Relaxed surfaces of CuHg2GaSe4 (I-42m)

Miller indices refer to the conventional cell with roughly a = 5.9 Å, c = 12.0 Å. A slab's termination, or an adsorbate's site, needn't be the most stable one. Unless it was free, the lattice is the bulk crystal's, which may come from another functional.

A (001) slab (3 Cu, 3 Ga, 6 Hg and 12 Se atoms), relaxed in r2SCAN+rVV10:
24
Lattice="5.7894 0 0 0 5.7894 0 0 0 32.0684" pbc="T T F"
Hg 0 2.895 8.348
Se 4.022 1.242 8.655
Se 1.767 4.548 8.655
Cu 0 0 9.898
Ga 2.895 2.895 10.106
Se 1.375 1.452 11.355
Se 4.414 4.337 11.355
Hg 2.895 0 12.977
Hg 0 2.895 13.113
Se 4.311 1.435 14.736
Se 1.478 4.354 14.736
Ga 0 0 16.034
Cu 2.895 2.895 16.034
Se 1.478 1.435 17.332
Se 4.311 4.354 17.332
Hg 0 2.895 18.955
Hg 2.895 0 19.091
Se 4.414 1.452 20.713
Se 1.375 4.337 20.713
Ga 2.895 2.895 21.962
Cu 0 0 22.171
Se 1.767 1.242 23.414
Se 4.022 4.548 23.414
Hg 0 2.895 23.72

A (001) slab (3 Cu, 3 Ga, 6 Hg and 12 Se atoms), relaxed in r2SCAN+rVV10 with the first 12 atoms held:
24
Lattice="5.7894 0 0 0 5.7894 0 0 0 30.7711" pbc="T T F"
Se 4.334 1.456 11.749
Se 1.456 4.334 11.749
Ga 0 0 13.046
Cu 2.895 2.895 13.046
Se 1.456 1.456 14.343
Se 4.334 4.334 14.343
Hg 2.895 0 16.034
Hg 0 2.895 16.034
Se 4.35 1.439 17.725
Se 1.439 4.35 17.725
Cu 0 0 19.022
Ga 2.895 2.895 19.022
Ga 2.895 2.895 6.449
Cu 0 0 8.119
Se 1.578 1.578 8.335
Se 4.211 4.211 8.335
Hg 2.895 0 10.052
Hg 0 2.895 10.052
Se 1.41 1.41 20.307
Se 4.38 4.38 20.307
Hg 2.895 0 22.041
Hg 0 2.895 22.041
Se 3.734 2.055 23.632
Se 2.055 3.734 23.632

A (101) slab (6 Cu, 6 Ga, 12 Hg and 24 Se atoms), relaxed in r2SCAN+rVV10:
48
Lattice="5.7894 0 0 0 13.2806 0 0 0 29.7711" pbc="T T F"
Se 0.901 4.695 7.532
Se 4.147 11.367 7.661
Cu 0.047 12.76 8.214
Se 1.829 0.727 8.824
Hg 2.779 3.793 8.79
Se 4.333 7.204 8.818
Hg 5.516 9.507 8.889
Ga 0.036 5.471 9.602
Ga 2.962 12.039 9.651
Se 1.56 10.233 10.545
Se 4.488 3.588 10.57
Hg 0.101 1.237 10.725
Hg 3.038 8.004 10.963
Se 1.496 5.922 11.514
Se 4.383 12.538 11.581
Cu 2.893 4.092 12.324
Cu 0.037 10.766 12.353
Se 1.377 2.321 12.911
Se 4.378 8.968 13.048
Hg 2.871 0.251 13.546
Hg 5.786 6.762 13.53
Se 4.318 4.662 14.186
Se 1.482 11.334 14.185
Ga 0.005 2.846 14.854
Ga 2.899 9.504 14.917
Se 4.377 1.016 15.586
Se 1.423 7.687 15.585
Hg 2.892 5.588 16.241
Hg 5.766 12.098 16.225
Se 1.483 3.381 16.723
Se 4.272 10.029 16.86
Cu 2.931 1.584 17.418
Cu 5.787 8.258 17.447
Se 1.489 13.092 18.19
Se 4.39 6.428 18.257
Hg 0.143 4.345 18.808
Hg 2.996 11.113 19.046
Se 4.454 2.117 19.226
Se 1.593 8.762 19.201
Ga 0.067 0.311 20.12
Ga 2.931 6.879 20.169
Hg 2.621 2.842 20.882
Se 4.724 11.623 20.948
Se 1.438 5.146 20.953
Hg 5.674 8.557 20.981
Cu 2.942 12.87 21.557
Se 1.252 0.982 22.111
Se 3.796 7.655 22.239

A (110) slab (3 Cu, 3 Ga, 6 Hg and 12 Se atoms), relaxed in r2SCAN+rVV10 with the first 8 atoms held:
24
Lattice="7.2438 0 0 -2.6168 6.7547 0 0 0 24.386" pbc="T T F"
Ga 0 0 11.164
Se 0.093 2.432 11.164
Cu 2.314 3.377 11.164
Se 2.393 5.79 11.164
Hg 3.622 0 13.211
Se 3.384 2.644 13.199
Hg -1.308 3.377 13.211
Se -1.546 6.021 13.222
Se 0.096 2.433 6.829
Se 2.392 5.786 6.829
Cu 6.911 0.228 7.61
Ga 2.036 3.568 7.59
Hg -1.203 3.309 8.957
Hg 1.107 6.681 8.957
Se 3.468 2.586 9.211
Se -1.479 5.975 9.171
Se 0.093 2.358 15.256
Ga 2.324 3.37 15.283
Se 2.462 5.816 15.256
Cu -2.463 6.65 15.397
Hg 3.218 0.042 16.74
Hg 5.75 3.739 16.74
Se 3.383 2.645 17.282
Se -1.683 6.115 17.585

A (102) slab (5 Cu, 5 Ga, 10 Hg and 20 Se atoms), relaxed in r2SCAN+rVV10:
40
Lattice="5.7894 0 0 0 16.6411 0 0 0 22.742" pbc="T T F"
Se 1.584 12.292 6.795
Se 1.619 3.914 7.032
Se 1.368 0.137 7.125
Se 1.245 8.439 7.194
Hg 2.571 14.487 7.625
Hg 2.52 6.286 7.725
Cu 2.508 10.362 7.715
Ga 2.622 1.941 7.88
Hg 0.292 12.474 9.038
Se 4.436 10.328 9.088
Hg 0.028 4.176 9.192
Cu 0.211 16.572 9.228
Se 4.48 1.875 9.314
Ga 0.06 8.376 9.274
Se 4.506 14.674 9.401
Se 4.429 6.387 9.493
Hg 2.898 10.52 11.197
Se 1.491 8.266 11.266
Se 1.52 16.511 11.272
Cu 2.898 6.306 11.371
Ga 3.091 14.627 11.371
Hg 2.898 2.093 11.545
Se 1.491 4.347 11.476
Se 1.52 12.743 11.47
Se 4.429 6.226 13.249
Se 4.506 14.579 13.341
Se 4.48 10.737 13.428
Ga 0.06 4.237 13.468
Hg 0.028 8.437 13.55
Cu 0.211 12.682 13.514
Hg 0.292 0.139 13.704
Se 4.436 2.285 13.654
Ga 2.622 10.672 14.862
Cu 2.508 2.251 15.027
Hg 2.52 6.327 15.017
Hg 2.571 14.767 15.117
Se 1.245 4.174 15.548
Se 1.368 12.476 15.617
Se 1.619 8.699 15.71
Se 1.584 0.321 15.947
